Relaxed structures from a DFT study of Si2Cl6 adsorbed on 4H-SiC(0001), with one OH on each top Si atom

They can include metastable forms and reference structures, such as a clean host or a free molecule. Learned potentials proposed many of the starting structures, and made any amorphous part.

A slab (C48Cl6H24O12Si50), relaxed in r2SCAN+rVV10 with the first 36 atoms held:
140
Lattice="10.6518 0 0 -5.3259 9.2248 0 0 0 32" pbc="T T F"
H 0 0 5
H 5.326 0 5
H 2.663 1.538 5
H 7.989 1.538 5
H 0 3.075 5
H 5.326 3.075 5
H -2.663 4.613 5
H 2.663 4.613 5
H 0 6.15 5
H 5.326 6.15 5
H -2.663 7.688 5
H 2.663 7.688 5
C 0 0 6.098
C 5.326 0 6.098
C 2.663 1.537 6.098
C 7.989 1.537 6.098
C 0 3.075 6.098
C 5.326 3.075 6.098
C -2.663 4.612 6.098
C 2.663 4.612 6.098
C 0 6.15 6.098
C 5.326 6.15 6.098
C -2.663 7.687 6.098
C 2.663 7.687 6.098
Si 3.551 0 6.729
Si 8.877 0 6.729
Si 0.888 1.537 6.729
Si 6.213 1.537 6.729
Si -1.775 3.075 6.729
Si 3.551 3.075 6.729
Si 0.888 4.612 6.729
Si 6.213 4.612 6.729
Si -1.775 6.15 6.729
Si 3.551 6.15 6.729
Si -4.438 7.687 6.729
Si 0.888 7.687 6.729
C 3.551 0.001 8.617
C 8.877 0.001 8.617
C 0.888 1.536 8.617
C 6.213 1.536 8.617
C -1.775 3.076 8.617
C 3.551 3.076 8.617
C 0.888 4.611 8.617
C 6.213 4.611 8.617
C -1.775 6.151 8.617
C 3.551 6.151 8.617
C -4.438 7.686 8.617
C 0.888 7.686 8.617
Si 2.663 1.539 9.246
Si 7.989 1.539 9.246
Si 0 3.073 9.246
Si 5.326 3.073 9.246
Si -2.663 4.614 9.246
Si 2.663 4.614 9.246
Si 0 6.148 9.246
Si 5.326 6.148 9.246
Si -2.663 7.689 9.246
Si 2.663 7.689 9.246
Si -5.326 9.223 9.246
Si 0 9.223 9.246
C 2.663 1.541 11.13
C 7.989 1.542 11.129
C 0 3.07 11.129
C 5.326 3.07 11.13
C -2.663 4.616 11.129
C 2.663 4.616 11.13
C 0 6.145 11.129
C 5.326 6.144 11.129
C -2.663 7.691 11.129
C 2.663 7.691 11.128
C 0 9.22 11.13
C 5.326 9.22 11.129
Si 1.776 0.006 11.764
Si 7.101 0.006 11.764
Si 4.438 1.531 11.765
Si 9.764 1.531 11.763
Si 1.775 3.08 11.764
Si 7.101 3.081 11.764
Si -0.887 4.605 11.764
Si 4.438 4.606 11.765
Si -3.55 6.156 11.764
Si 1.775 6.156 11.763
Si -0.887 7.68 11.764
Si 4.438 7.68 11.762
C 1.781 0.016 13.657
C 7.106 0.016 13.656
C 4.444 1.52 13.658
C 9.768 1.52 13.654
C 1.78 3.09 13.654
C 7.106 3.092 13.656
C -0.882 4.594 13.656
C 4.443 4.596 13.658
C -3.545 6.166 13.655
C 1.78 6.166 13.654
C -0.882 7.67 13.655
C 4.443 7.669 13.653
Si 2.675 1.557 14.266
Si 8 1.557 14.264
Si 0.012 3.053 14.266
Si 5.338 3.056 14.267
Si -2.651 4.631 14.264
Si 2.673 4.631 14.264
Si 0.012 6.13 14.264
Si 5.338 6.132 14.264
Si -2.65 7.706 14.265
Si 2.675 7.706 14.263
Si -5.315 9.204 14.26
Si 0.012 9.204 14.266
O 2.779 1.636 15.914
O 8.099 1.634 15.914
O 0.115 2.975 15.915
O 5.445 2.983 15.916
O -2.545 4.705 15.912
O 2.763 4.704 15.912
O 0.116 6.052 15.914
O 5.45 6.065 15.912
O -2.536 7.778 15.913
O 2.78 7.779 15.912
O -5.216 9.13 15.907
O 0.114 9.124 15.915
H 1.978 1.999 16.325
H 7.304 2.016 16.319
H -0.679 2.6 16.327
H 4.645 2.624 16.332
H 1.961 5.074 16.312
H 7.31 5.072 16.328
H -0.685 5.686 16.322
H 4.655 5.71 16.341
H -3.328 8.138 16.342
H 1.981 8.137 16.328
H -0.682 8.746 16.321
H 4.623 8.796 16.321
Cl 1.86 0.218 18.839
Cl 9.189 0.246 18.845
Cl 3.877 5.701 18.874
Cl 7.2 5.7 18.992
Si 5.521 8.781 19.803
Si 5.507 6.423 19.857
Cl 0.205 0.277 21.705
Cl 5.435 5.794 21.79

A slab (C48Cl6H24O12Si50), relaxed in r2SCAN+rVV10 with the first 36 atoms held:
140
Lattice="10.6518 0 0 -5.3259 9.2248 0 0 0 32" pbc="T T F"
H 0 0 5
H 5.326 0 5
H 2.663 1.538 5
H 7.989 1.538 5
H 0 3.075 5
H 5.326 3.075 5
H -2.663 4.613 5
H 2.663 4.613 5
H 0 6.15 5
H 5.326 6.15 5
H -2.663 7.688 5
H 2.663 7.688 5
C 0 0 6.098
C 5.326 0 6.098
C 2.663 1.537 6.098
C 7.989 1.537 6.098
C 0 3.075 6.098
C 5.326 3.075 6.098
C -2.663 4.612 6.098
C 2.663 4.612 6.098
C 0 6.15 6.098
C 5.326 6.15 6.098
C -2.663 7.687 6.098
C 2.663 7.687 6.098
Si 3.551 0 6.729
Si 8.877 0 6.729
Si 0.888 1.537 6.729
Si 6.213 1.537 6.729
Si -1.775 3.075 6.729
Si 3.551 3.075 6.729
Si 0.888 4.612 6.729
Si 6.213 4.612 6.729
Si -1.775 6.15 6.729
Si 3.551 6.15 6.729
Si -4.438 7.687 6.729
Si 0.888 7.687 6.729
C 3.551 0.001 8.617
C 8.877 0.001 8.617
C 0.888 1.536 8.617
C 6.214 1.536 8.617
C -1.775 3.076 8.617
C 3.551 3.075 8.617
C 0.888 4.611 8.617
C 6.214 4.611 8.617
C -1.775 6.151 8.617
C 3.551 6.15 8.617
C -4.438 7.686 8.617
C 0.888 7.686 8.617
Si 2.664 1.539 9.246
Si 7.989 1.539 9.246
Si 0 3.073 9.246
Si 5.327 3.072 9.246
Si -2.663 4.614 9.246
Si 2.663 4.613 9.246
Si 0 6.148 9.246
Si 5.327 6.148 9.246
Si -2.663 7.689 9.247
Si 2.664 7.688 9.246
Si -5.325 9.223 9.246
Si 0 9.223 9.247
C 2.664 1.541 11.13
C 7.99 1.541 11.129
C 0 3.07 11.13
C 5.327 3.069 11.129
C -2.662 4.616 11.13
C 2.664 4.616 11.129
C 0 6.145 11.13
C 5.327 6.145 11.128
C -2.662 7.691 11.13
C 2.664 7.691 11.129
C 0.001 9.22 11.13
C 5.327 9.22 11.129
Si 1.776 0.006 11.765
Si 7.102 0.005 11.764
Si 4.439 1.531 11.765
Si 9.765 1.53 11.764
Si 1.776 3.08 11.764
Si 7.102 3.081 11.765
Si -0.887 4.605 11.765
Si 4.44 4.605 11.763
Si -3.55 6.155 11.765
Si 1.776 6.155 11.763
Si -0.887 7.68 11.765
Si 4.44 7.68 11.763
C 1.781 0.016 13.657
C 7.108 0.015 13.655
C 4.444 1.52 13.657
C 9.77 1.519 13.657
C 1.781 3.09 13.656
C 7.108 3.091 13.657
C -0.881 4.595 13.658
C 4.446 4.594 13.653
C -3.544 6.165 13.656
C 1.782 6.165 13.654
C -0.882 7.67 13.658
C 4.445 7.669 13.654
Si 2.676 1.556 14.267
Si 8.001 1.556 14.265
Si 0.012 3.054 14.265
Si 5.339 3.055 14.266
Si -2.65 4.631 14.267
Si 2.678 4.63 14.26
Si 0.015 6.13 14.265
Si 5.339 6.129 14.264
Si -2.651 7.705 14.267
Si 2.677 7.705 14.262
Si -5.314 9.203 14.266
Si 0.013 9.205 14.265
O 2.779 1.629 15.916
O 8.1 1.632 15.915
O 0.109 2.973 15.914
O 5.446 2.983 15.915
O -2.547 4.707 15.916
O 2.794 4.7 15.905
O 0.127 6.059 15.913
O 5.438 6.054 15.913
O -2.556 7.78 15.916
O 2.784 7.779 15.91
O -5.215 9.124 15.916
O 0.126 9.138 15.912
H 1.981 1.993 16.331
H 7.298 2 16.32
H -0.693 2.602 16.317
H 4.645 2.628 16.331
H 1.991 5.033 16.336
H 7.304 5.068 16.327
H -0.669 5.707 16.34
H 4.637 5.69 16.323
H -3.355 8.154 16.32
H 2.005 8.183 16.325
H 4.644 8.74 16.323
H -0.664 8.78 16.345
Cl 7.358 0.01 18.842
Cl 1.049 4.385 18.756
Cl -0.866 7.612 18.903
Cl 3.938 6.01 19.001
Si 2.092 5.767 19.824
Si 0.939 7.825 19.822
Cl 2.301 5.1 21.733
Cl 0.644 8.437 21.738

A slab (C48Cl6H24O12Si50), relaxed in r2SCAN+rVV10 with the first 36 atoms held:
140
Lattice="10.6518 0 0 -5.3259 9.2248 0 0 0 32" pbc="T T F"
H 0 0 5
H 5.326 0 5
H 2.663 1.538 5
H 7.989 1.538 5
H 0 3.075 5
H 5.326 3.075 5
H -2.663 4.613 5
H 2.663 4.613 5
H 0 6.15 5
H 5.326 6.15 5
H -2.663 7.688 5
H 2.663 7.688 5
C 0 0 6.098
C 5.326 0 6.098
C 2.663 1.537 6.098
C 7.989 1.537 6.098
C 0 3.075 6.098
C 5.326 3.075 6.098
C -2.663 4.612 6.098
C 2.663 4.612 6.098
C 0 6.15 6.098
C 5.326 6.15 6.098
C -2.663 7.687 6.098
C 2.663 7.687 6.098
Si 3.551 0 6.729
Si 8.877 0 6.729
Si 0.888 1.537 6.729
Si 6.213 1.537 6.729
Si -1.775 3.075 6.729
Si 3.551 3.075 6.729
Si 0.888 4.612 6.729
Si 6.213 4.612 6.729
Si -1.775 6.15 6.729
Si 3.551 6.15 6.729
Si -4.438 7.687 6.729
Si 0.888 7.687 6.729
C 3.551 0.001 8.617
C 8.877 0.001 8.617
C 0.888 1.536 8.617
C 6.214 1.536 8.617
C -1.775 3.076 8.617
C 3.551 3.076 8.617
C 0.888 4.611 8.617
C 6.214 4.611 8.617
C -1.775 6.151 8.617
C 3.551 6.151 8.617
C -4.438 7.686 8.617
C 0.888 7.686 8.617
Si 2.663 1.539 9.246
Si 7.989 1.539 9.246
Si 0 3.073 9.246
Si 5.326 3.073 9.246
Si -2.663 4.614 9.246
Si 2.663 4.614 9.246
Si 0 6.148 9.246
Si 5.326 6.148 9.246
Si -2.663 7.689 9.246
Si 2.663 7.689 9.246
Si -5.325 9.223 9.246
Si 0 9.223 9.246
C 2.663 1.542 11.129
C 7.989 1.542 11.129
C 0 3.07 11.129
C 5.326 3.07 11.129
C -2.663 4.617 11.129
C 2.663 4.617 11.129
C 0 6.145 11.129
C 5.326 6.145 11.129
C -2.662 7.692 11.129
C 2.663 7.692 11.129
C 0 9.22 11.129
C 5.327 9.22 11.129
Si 1.776 0.006 11.764
Si 7.102 0.006 11.763
Si 4.438 1.531 11.764
Si 9.765 1.531 11.763
Si 1.775 3.082 11.764
Si 7.101 3.082 11.763
Si -0.887 4.605 11.764
Si 4.438 4.606 11.764
Si -3.55 6.157 11.764
Si 1.776 6.156 11.764
Si -0.887 7.681 11.764
Si 4.439 7.681 11.763
C 1.781 0.017 13.656
C 7.108 0.017 13.654
C 4.443 1.52 13.656
C 9.77 1.52 13.654
C 1.78 3.092 13.656
C 7.106 3.093 13.654
C -0.882 4.594 13.655
C 4.444 4.596 13.656
C -3.545 6.168 13.655
C 1.781 6.167 13.656
C -0.881 7.67 13.657
C 4.445 7.67 13.654
Si 2.674 1.557 14.265
Si 8.001 1.558 14.261
Si 0.011 3.054 14.266
Si 5.337 3.055 14.264
Si -2.651 4.633 14.263
Si 2.675 4.632 14.265
Si 0.013 6.129 14.263
Si 5.339 6.13 14.264
Si -2.65 7.708 14.266
Si 2.677 7.707 14.264
Si -5.314 9.205 14.264
Si 0.014 9.205 14.263
O 2.769 1.635 15.914
O 8.102 1.638 15.909
O 0.114 2.975 15.915
O 5.443 2.984 15.912
O -2.553 4.715 15.912
O 2.777 4.708 15.915
O 0.119 6.046 15.911
O 5.445 6.053 15.914
O -2.545 7.785 15.915
O 2.792 7.782 15.911
O -5.215 9.127 15.913
O 0.122 9.133 15.911
H 1.969 2.011 16.317
H 7.323 2.049 16.318
H -0.679 2.597 16.328
H 4.657 2.604 16.335
H 1.975 5.072 16.322
H 7.305 5.104 16.312
H -0.682 5.688 16.326
H 4.646 5.688 16.326
H 1.997 8.138 16.34
H -3.339 8.158 16.328
H -0.674 8.772 16.332
H 4.634 8.758 16.318
Cl 7.184 3.104 18.811
Cl 0.893 7.477 18.797
Cl 4.174 0.862 18.901
Cl 9.234 0.5 19.005
Si 7.615 1.405 19.844
Si 0.43 9.181 19.808
Cl -0.088 8.694 21.714
Cl 8.054 1.899 21.768

A slab (C48Cl6H24O12Si50), relaxed in r2SCAN+rVV10 with the first 36 atoms held:
140
Lattice="10.6518 0 0 -5.3259 9.2248 0 0 0 32" pbc="T T F"
H 0 0 5
H 5.326 0 5
H 2.663 1.538 5
H 7.989 1.538 5
H 0 3.075 5
H 5.326 3.075 5
H -2.663 4.613 5
H 2.663 4.613 5
H 0 6.15 5
H 5.326 6.15 5
H -2.663 7.688 5
H 2.663 7.688 5
C 0 0 6.098
C 5.326 0 6.098
C 2.663 1.537 6.098
C 7.989 1.537 6.098
C 0 3.075 6.098
C 5.326 3.075 6.098
C -2.663 4.612 6.098
C 2.663 4.612 6.098
C 0 6.15 6.098
C 5.326 6.15 6.098
C -2.663 7.687 6.098
C 2.663 7.687 6.098
Si 3.551 0 6.729
Si 8.877 0 6.729
Si 0.888 1.537 6.729
Si 6.213 1.537 6.729
Si -1.775 3.075 6.729
Si 3.551 3.075 6.729
Si 0.888 4.612 6.729
Si 6.213 4.612 6.729
Si -1.775 6.15 6.729
Si 3.551 6.15 6.729
Si -4.438 7.687 6.729
Si 0.888 7.687 6.729
C 3.551 0.001 8.617
C 8.877 0.001 8.617
C 0.888 1.536 8.617
C 6.214 1.536 8.617
C -1.775 3.076 8.617
C 3.551 3.076 8.617
C 0.888 4.611 8.617
C 6.214 4.611 8.617
C -1.775 6.151 8.617
C 3.551 6.151 8.617
C -4.438 7.686 8.617
C 0.888 7.686 8.617
Si 2.663 1.539 9.247
Si 7.989 1.539 9.246
Si 0.001 3.073 9.246
Si 5.326 3.073 9.246
Si -2.663 4.614 9.246
Si 2.663 4.613 9.246
Si 0 6.148 9.246
Si 5.326 6.148 9.246
Si -2.663 7.689 9.246
Si 2.663 7.689 9.246
Si -5.325 9.223 9.246
Si 0 9.223 9.246
C 2.663 1.541 11.131
C 7.989 1.541 11.129
C 0.001 3.07 11.13
C 5.326 3.07 11.13
C -2.662 4.616 11.129
C 2.664 4.616 11.129
C 0.001 6.145 11.129
C 5.326 6.145 11.13
C -2.662 7.691 11.13
C 2.663 7.691 11.129
C 0.001 9.22 11.13
C 5.327 9.22 11.13
Si 1.776 0.005 11.766
Si 7.102 0.006 11.765
Si 4.439 1.53 11.765
Si 9.765 1.53 11.764
Si 1.776 3.081 11.765
Si 7.101 3.08 11.764
Si -0.887 4.605 11.764
Si 4.439 4.605 11.765
Si -3.55 6.156 11.764
Si 1.777 6.156 11.763
Si -0.887 7.68 11.764
Si 4.439 7.681 11.764
C 1.782 0.015 13.659
C 7.107 0.016 13.657
C 4.444 1.519 13.657
C 9.77 1.52 13.655
C 1.781 3.091 13.658
C 7.107 3.09 13.656
C -0.882 4.594 13.655
C 4.444 4.594 13.657
C -3.545 6.166 13.655
C 1.783 6.166 13.654
C -0.881 7.669 13.655
C 4.444 7.67 13.655
Si 2.676 1.556 14.268
Si 8.002 1.556 14.265
Si 0.012 3.054 14.265
Si 5.339 3.054 14.265
Si -2.651 4.631 14.263
Si 2.675 4.632 14.267
Si 0.014 6.129 14.262
Si 5.338 6.13 14.263
Si -2.649 7.704 14.266
Si 2.676 7.705 14.265
Si -5.314 9.204 14.266
Si 0.012 9.204 14.266
O 2.78 1.632 15.917
O 8.107 1.633 15.915
O 0.107 2.971 15.914
O 5.439 2.976 15.916
O -2.548 4.699 15.91
O 2.776 4.708 15.916
O 0.13 6.053 15.908
O 5.444 6.061 15.91
O -2.532 7.769 15.914
O 2.78 7.779 15.914
O -5.221 9.132 15.914
O 0.112 9.126 15.915
H 1.982 2 16.329
H 7.311 2.006 16.326
H -0.693 2.59 16.311
H 4.64 2.602 16.321
H 7.295 5.029 16.332
H 1.981 5.086 16.325
H -0.653 5.67 16.334
H 4.648 5.702 16.332
H -3.328 8.116 16.347
H 1.98 8.137 16.329
H -0.681 8.74 16.321
H 4.636 8.749 16.319
Cl -0.65 4.508 18.812
Cl 6.26 4.629 18.835
Cl -4.264 7.949 18.89
Cl -0.497 7.816 19.001
Si -1.287 6.141 19.844
Si 7.01 6.247 19.816
Cl 6.307 6.247 21.724
Cl -0.64 5.996 21.767
